Relaxed structures: Pnma SrTa2O6(100) on R3c BiFeO3(11-20)

1 cell of SrTa2O6(100) on 1 of BiFeO3(11-20), with [001] along [1-10-1]; the film is strained by +3.4% and −0.4% in the plane and −0.3% along its normal. The learned potential PET-MAD placed the film on the substrate, for up to three pairs of terminations. DFT then relaxed up to 6 Å on each side of the interface, with the rest of the substrate held and the rest of the film rigid, and the same atoms of each slab alone.

The interface (14 Bi, 14 Fe, 90 O, 8 Sr and 16 Ta atoms), relaxed in r2SCAN+rVV10:
142
Lattice="5.5861 0 0 0.056 7.88 0 0 0 56" pbc="T T F"
O 1.236 6.651 7.465
O 1.953 2.045 7.82
Bi 2.511 0.028 8.464
O 0.556 4.12 8.467
Bi 2.807 3.88 8.719
Fe 0.474 5.918 8.957
Fe 0.45 2.299 9.08
O 0.591 0.458 9.391
O 2.131 5.901 9.964
O 4.46 2.699 10.06
O 1.821 2.822 10.387
O 4.902 6.094 10.402
O 3.373 0.312 11.225
Fe 3.128 6.19 11.548
Bi 0.006 0.077 11.607
Fe 3.163 2.195 11.587
Bi 5.613 4.102 11.687
O 3.432 4.306 12.005
O 4.884 2.174 12.71
O 1.757 6.551 12.871
O 4.549 6.59 13.071
O 2.11 2.106 13.218
O 0.609 4.245 13.959
Bi 2.832 0.027 14.342
Fe 0.333 2.194 14.342
Bi 2.86 3.967 14.342
Fe 0.361 6.134 14.342
O 0.581 0.304 14.726
O 2.138 6.046 15.467
O 4.521 2.65 15.613
O 1.728 2.65 15.851
O 4.931 6.046 15.997
O 3.374 0.304 16.738
Bi 0.039 0.027 17.122
Fe 3.126 2.194 17.122
Bi 0.067 3.967 17.122
Fe 3.154 6.134 17.122
O 3.402 4.245 17.505
O 4.903 2.106 18.246
O 1.756 6.59 18.392
O 4.549 6.59 18.63
O 2.11 2.106 18.776
O 0.609 4.245 19.517
Bi 2.832 0.027 19.9
Fe 0.333 2.194 19.9
Bi 2.86 3.967 19.9
Fe 0.361 6.134 19.9
O 0.581 0.304 20.284
O 2.138 6.046 21.025
O 4.534 2.643 21.184
O 1.727 2.65 21.382
O 4.952 6.033 21.559
O 3.392 0.286 22.294
Fe 3.12 2.173 22.643
Fe 3.171 6.119 22.649
Bi 0.049 3.929 22.71
Bi 0.096 7.872 22.704
O 3.389 4.225 23.003
O 4.857 2.113 23.839
O 1.794 6.511 23.952
O 2.056 2.102 24.244
O 4.548 6.548 24.152
O 0.571 4.239 25.171
Bi 2.771 3.996 25.339
Bi 2.739 0.027 25.401
Fe 0.279 2.111 25.505
Fe 0.264 6.22 25.531
O 0.591 0.263 25.649
O 2.054 5.971 26.612
O 1.849 2.588 26.799
O 4.535 2.359 26.903
O 4.706 6.115 27.064
O 2.928 0.262 27.98
Sr 0.375 4.184 28.013
Ta 3.171 2.133 28.265
Ta 3.229 6.147 28.305
O 3.361 4.223 28.431
O 1.47 6.026 29.281
O 1.515 2.4 29.364
O 4.226 1.925 29.88
O 4.2 6.53 29.944
Ta 0.346 2.305 30.839
O 5.531 4.221 30.789
Ta 0.39 6.275 30.818
O 0.64 0.286 30.88
Sr 3.132 0.286 31.922
O 1.816 2.47 32.138
O 1.833 5.967 32.116
O 4.912 2.046 32.638
O 4.943 6.413 32.638
Sr 3.576 4.225 32.788
O 1.244 0.281 33.804
Ta 0.791 2.23 33.924
Ta 0.818 6.216 33.927
O 0.476 4.225 33.961
O 2.6 2.592 34.69
O 2.625 5.851 34.692
O 5.39 1.914 35.534
O 5.422 6.53 35.536
O 3.241 0.285 36.262
Ta 3.583 2.276 36.299
Ta 3.612 6.169 36.302
O 4.064 4.221 36.423
Sr 0.755 0.285 37.437
O 2.121 2.473 37.586
O 2.147 5.986 37.588
O 4.589 2.035 38.125
O 4.618 6.403 38.124
Sr 0.369 4.222 38.275
O 2.645 0.287 39.29
Ta 3.126 2.228 39.411
O 3.467 4.223 39.448
Ta 3.154 6.218 39.412
O 1.319 2.594 40.178
O 1.345 5.859 40.177
O 4.11 1.92 41.022
O 4.14 6.534 41.021
O 0.646 0.283 41.75
Ta 0.333 2.276 41.786
Ta 0.361 6.168 41.788
O 5.466 4.226 41.91
Sr 3.134 0.282 42.925
O 1.797 2.46 43.075
O 1.825 5.977 43.074
O 4.924 2.028 43.619
O 4.946 6.417 43.622
Sr 3.575 4.224 43.694
O 1.23 0.273 44.773
Ta 0.792 2.378 44.906
O 0.402 4.218 44.89
Ta 0.855 6.333 44.892
O 2.617 2.621 45.53
O 2.616 5.772 45.542
O 3.475 0.25 46.727
O 0.079 1.922 46.66
O 0.081 6.473 46.67
Ta 3.734 2.188 47.025
Ta 3.773 6.026 47.039
O 4.109 4.157 47.139
Sr 1.352 0.244 48.144
O 2.889 2.05 48.603
O 2.916 6.302 48.591

The strained slab of Pnma SrTa2O6(100) alone (48 O, 8 Sr and 16 Ta atoms), relaxed in r2SCAN+rVV10:
72
Lattice="5.5861 0 0 0.056 7.88 0 0 0 34.56" pbc="T T F"
O 3.809 2.451 6.534
O 3.823 6.071 6.54
Sr 5.34 4.256 6.956
O 2.585 0.339 7.978
Ta 2.966 2.294 8.11
Ta 2.975 6.341 8.096
O 3.233 4.25 8.415
O 1.036 2.587 8.477
O 1.077 5.908 8.465
O 4.072 1.878 9.608
O 4.125 6.617 9.592
O 0.706 0.286 10.235
Ta 0.316 2.135 10.232
Ta 0.304 6.057 10.245
O 5.468 4.227 10.357
Sr 3.116 0.275 11.457
O 1.772 2.474 11.515
O 1.802 5.961 11.51
O 4.9 2.041 12.062
O 4.931 6.408 12.062
Sr 3.565 4.22 12.212
O 1.232 0.276 13.227
Ta 0.78 2.225 13.348
O 0.465 4.22 13.385
Ta 0.807 6.212 13.351
O 2.589 2.587 14.113
O 2.613 5.847 14.116
O 5.378 1.909 14.958
O 5.41 6.526 14.96
O 3.229 0.28 15.686
Ta 3.571 2.272 15.723
Ta 3.601 6.165 15.726
O 4.053 4.216 15.847
Sr 0.744 0.28 16.86
O 2.11 2.468 17.01
O 2.135 5.981 17.012
O 4.577 2.03 17.548
O 4.607 6.398 17.548
Sr 0.357 4.217 17.699
O 2.633 0.282 18.713
Ta 3.114 2.224 18.835
Ta 3.143 6.213 18.836
O 3.456 4.218 18.872
O 1.307 2.589 19.601
O 1.333 5.855 19.601
O 4.098 1.915 20.446
O 4.128 6.529 20.445
O 0.635 0.278 21.174
Ta 0.321 2.272 21.21
Ta 0.35 6.163 21.212
O 5.455 4.222 21.333
Sr 3.122 0.277 22.349
O 1.786 2.456 22.499
O 1.813 5.972 22.497
O 4.912 2.023 23.043
O 4.934 6.412 23.046
Sr 3.563 4.219 23.117
O 1.219 0.268 24.197
Ta 0.78 2.373 24.329
O 0.39 4.213 24.314
Ta 0.844 6.328 24.316
O 2.606 2.616 24.954
O 2.605 5.768 24.966
O 0.067 1.917 26.084
O 0.07 6.469 26.094
O 3.464 0.246 26.151
Ta 3.723 2.184 26.449
Ta 3.762 6.021 26.463
O 4.097 4.152 26.563
Sr 1.341 0.239 27.568
O 2.878 2.046 28.027
O 2.904 6.298 28.015

The interface (14 Bi, 14 Fe, 90 O, 8 Sr and 16 Ta atoms), relaxed in r2SCAN+rVV10:
142
Lattice="5.5861 0 0 0.056 7.88 0 0 0 56" pbc="T T F"
O 1.522 2.334 7.555
O 3.666 6.381 7.713
O 0.535 4.787 8.03
Bi 2.455 4.112 8.402
Fe 5.257 6.23 8.616
Bi 2.62 0.006 8.844
O 0.269 0.144 8.835
Fe 0.297 2.053 8.842
O 4.515 2.692 9.88
O 2.014 6.145 9.979
O 1.663 2.656 10.205
O 4.798 6.052 10.444
O 3.372 0.372 11.081
Fe 3.112 2.246 11.432
Bi 0.065 3.957 11.46
Fe 3.115 6.069 11.487
Bi 0.062 7.845 11.499
O 3.373 4.194 11.849
O 4.91 2.113 12.58
O 1.757 6.564 12.781
O 4.549 6.59 12.963
O 2.11 2.106 13.11
O 0.609 4.245 13.85
Bi 2.832 0.027 14.234
Fe 0.333 2.194 14.234
Bi 2.86 3.967 14.234
Fe 0.361 6.134 14.234
O 0.581 0.304 14.618
O 2.138 6.046 15.358
O 4.521 2.65 15.505
O 1.728 2.65 15.742
O 4.931 6.046 15.889
O 3.374 0.304 16.629
Bi 0.039 0.027 17.013
Fe 3.126 2.194 17.013
Bi 0.067 3.967 17.013
Fe 3.154 6.134 17.013
O 3.402 4.245 17.397
O 4.903 2.106 18.137
O 1.756 6.59 18.284
O 4.549 6.59 18.521
O 2.11 2.106 18.668
O 0.609 4.245 19.409
Bi 2.832 0.027 19.792
Fe 0.333 2.194 19.792
Bi 2.86 3.967 19.792
Fe 0.361 6.134 19.792
O 0.581 0.304 20.176
O 2.138 6.046 20.916
O 4.539 2.657 21.086
O 1.726 2.667 21.256
O 4.951 6.026 21.453
O 3.378 0.278 22.246
Fe 3.125 2.183 22.506
Fe 3.167 6.086 22.545
Bi 0.054 3.93 22.593
Bi 0.087 7.832 22.678
O 3.382 4.219 22.928
O 4.799 2.179 23.772
O 1.776 6.474 23.829
O 1.994 2.172 24.051
O 4.562 6.451 24.05
O 0.656 4.201 25.134
Bi 2.729 0.071 25.19
Bi 2.791 3.844 25.277
O 0.511 0.276 25.373
Fe 0.259 2.199 25.401
Fe 0.294 6.097 25.431
O 1.982 2.14 26.602
O 2.049 6.359 26.552
O 4.657 2.273 26.89
O 4.752 6.138 26.968
Sr 0.394 0.243 27.902
O 2.97 4.189 28.002
O 3.38 0.266 28.211
Ta 3.232 2.219 28.212
Ta 3.267 6.049 28.182
O 1.52 2.02 29.234
O 1.566 6.367 29.223
O 4.245 2.537 29.837
O 4.274 5.883 29.833
O 5.554 0.256 30.726
Ta 0.398 2.158 30.747
Ta 0.453 6.082 30.73
O 0.724 4.183 30.763
Sr 3.222 4.177 31.825
O 1.872 1.994 32.035
O 1.901 6.367 32.032
O 4.978 2.434 32.548
O 5.003 5.947 32.547
Sr 3.611 0.246 32.697
O 1.335 4.182 33.713
Ta 0.853 2.237 33.836
Ta 0.882 6.131 33.833
O 0.511 0.246 33.871
O 2.66 1.873 34.601
O 2.692 6.493 34.599
O 5.457 2.551 35.446
O 5.481 5.815 35.443
Ta 3.647 2.191 36.212
O 3.332 4.186 36.172
Ta 3.674 6.178 36.208
O 4.099 0.242 36.333
Sr 0.847 4.186 37.346
O 2.182 2.007 37.498
O 2.212 6.374 37.496
O 4.653 2.424 38.034
O 4.68 5.936 38.034
Sr 0.404 0.243 38.184
O 2.736 4.188 39.199
Ta 3.189 2.239 39.322
Ta 3.217 6.129 39.321
O 3.502 0.244 39.358
O 1.38 1.88 40.087
O 1.41 6.495 40.087
O 4.175 2.555 40.931
O 4.201 5.821 40.932
Ta 0.396 2.189 41.698
O 0.738 4.184 41.66
Ta 0.424 6.177 41.696
O 5.502 0.248 41.819
Sr 3.225 4.183 42.835
O 1.86 1.998 42.983
O 1.888 6.362 42.985
O 4.981 2.438 43.532
O 5.015 5.929 43.529
Sr 3.61 0.245 43.603
O 1.321 4.174 44.682
O 0.437 0.239 44.8
Ta 0.89 2.354 44.802
Ta 0.883 6.279 44.815
O 2.708 6.522 45.44
O 2.651 1.794 45.451
O 0.116 2.494 46.58
O 3.566 4.152 46.636
O 0.17 5.823 46.57
Ta 3.808 2.047 46.949
Ta 3.825 6.09 46.935
O 4.144 0.178 47.049
Sr 1.444 4.145 48.054
O 2.951 2.324 48.501
O 2.981 5.952 48.513

The interface (14 Bi, 14 Fe, 90 O, 8 Sr and 16 Ta atoms), relaxed in r2SCAN+rVV10:
142
Lattice="5.5861 0 0 0.056 7.88 0 0 0 56" pbc="T T F"
O 4.912 6.392 7.547
O 4.063 2.025 7.717
O 0.681 3.94 8.191
Bi 3.659 0.005 8.431
Bi 2.898 3.822 8.663
Fe 0.043 2.312 8.859
Fe 0.363 5.732 8.863
O 0.051 0.487 9.202
O 2.006 5.811 9.794
O 1.801 2.571 10.078
O 4.423 2.894 10.194
O 4.821 5.988 10.407
O 3.378 0.286 11.089
Fe 3.048 6.154 11.421
Bi 5.575 0.065 11.529
Fe 3.067 2.179 11.487
Bi 5.564 4.093 11.663
O 3.353 4.306 11.989
O 4.871 2.115 12.671
O 1.758 6.572 12.788
O 4.549 6.59 13.015
O 2.11 2.106 13.161
O 0.609 4.245 13.902
Bi 2.832 0.027 14.286
Fe 0.333 2.194 14.286
Bi 2.86 3.967 14.286
Fe 0.361 6.134 14.286
O 0.581 0.304 14.669
O 2.138 6.046 15.41
O 4.521 2.65 15.557
O 1.728 2.65 15.794
O 4.931 6.046 15.94
O 3.374 0.304 16.681
Bi 0.039 0.027 17.065
Fe 3.126 2.194 17.065
Bi 0.067 3.967 17.065
Fe 3.154 6.134 17.065
O 3.402 4.245 17.448
O 4.903 2.106 18.189
O 1.756 6.59 18.336
O 4.549 6.59 18.573
O 2.11 2.106 18.72
O 0.609 4.245 19.46
Bi 2.832 0.027 19.844
Fe 0.333 2.194 19.844
Bi 2.86 3.967 19.844
Fe 0.361 6.134 19.844
O 0.581 0.304 20.228
O 2.138 6.046 20.968
O 4.527 2.682 21.113
O 1.735 2.658 21.354
O 4.921 5.996 21.466
O 3.401 0.288 22.226
Fe 3.155 2.171 22.587
Bi 0.079 3.958 22.632
Fe 3.174 6.112 22.606
Bi 0.044 0.001 22.657
O 3.416 4.205 23.045
O 4.935 2.08 23.682
O 1.831 6.432 23.974
O 4.564 6.562 24.011
O 2.153 2.076 24.263
O 0.544 4.184 25.121
Bi 2.811 3.959 25.296
Bi 2.676 0.046 25.371
Fe 0.214 2.129 25.438
Fe 0.199 6.18 25.441
O 0.509 0.262 25.501
O 4.306 2.532 26.571
O 4.39 5.854 26.676
O 1.738 6.118 26.828
O 1.677 2.383 26.905
O 3.246 0.248 27.912
Sr 0.279 4.207 27.895
Ta 3.103 2.129 28.206
Ta 3.132 6.125 28.204
O 2.918 4.201 28.365
O 4.81 2.385 29.211
O 4.828 6.021 29.251
O 2.086 1.899 29.841
O 2.115 6.494 29.841
Ta 0.351 2.301 30.747
O 0.764 4.202 30.704
Ta 0.373 6.274 30.742
O 0.021 0.286 30.791
Sr 3.122 0.281 31.834
O 4.468 2.474 32.036
O 4.5 5.973 32.045
O 1.363 2.029 32.552
O 1.394 6.397 32.552
Sr 2.73 4.217 32.702
O 5.007 0.281 33.717
Ta 5.488 2.226 33.84
Ta 5.515 6.212 33.837
O 0.244 4.217 33.875
O 3.681 2.591 34.605
O 3.706 5.85 34.603
O 0.884 1.912 35.45
O 0.917 6.529 35.447
O 3.01 0.278 36.176
Ta 2.694 2.273 36.216
Ta 2.723 6.166 36.212
O 2.242 4.221 36.337
Sr 5.495 0.277 37.35
O 4.16 2.457 37.502
O 4.185 5.969 37.5
O 1.688 2.039 38.038
O 1.717 6.408 38.038
Sr 0.351 4.221 38.188
O 3.606 0.275 39.203
Ta 3.152 2.225 39.326
Ta 3.18 6.214 39.325
O 2.839 4.22 39.362
O 4.961 2.583 40.091
O 4.987 5.848 40.091
O 2.166 1.909 40.935
O 2.196 6.523 40.936
O 0.018 0.279 41.664
Ta 0.359 2.274 41.702
Ta 0.387 6.166 41.7
O 0.84 4.216 41.823
Sr 3.117 0.281 42.839
O 4.481 2.465 42.987
O 4.509 5.982 42.989
O 1.36 2.026 43.536
O 1.382 6.415 43.533
Sr 2.732 4.219 43.607
O 5.02 0.29 44.687
Ta 5.451 2.109 44.806
O 0.318 4.225 44.804
Ta 5.514 6.064 44.819
O 3.689 5.822 45.444
O 3.69 2.67 45.455
O 2.775 0.312 46.64
O 0.639 1.969 46.584
O 0.641 6.52 46.574
Ta 2.572 6.254 46.939
Ta 2.533 2.416 46.953
O 2.198 4.285 47.053
Sr 4.898 0.318 48.058
O 3.39 2.14 48.505
O 3.417 6.392 48.517
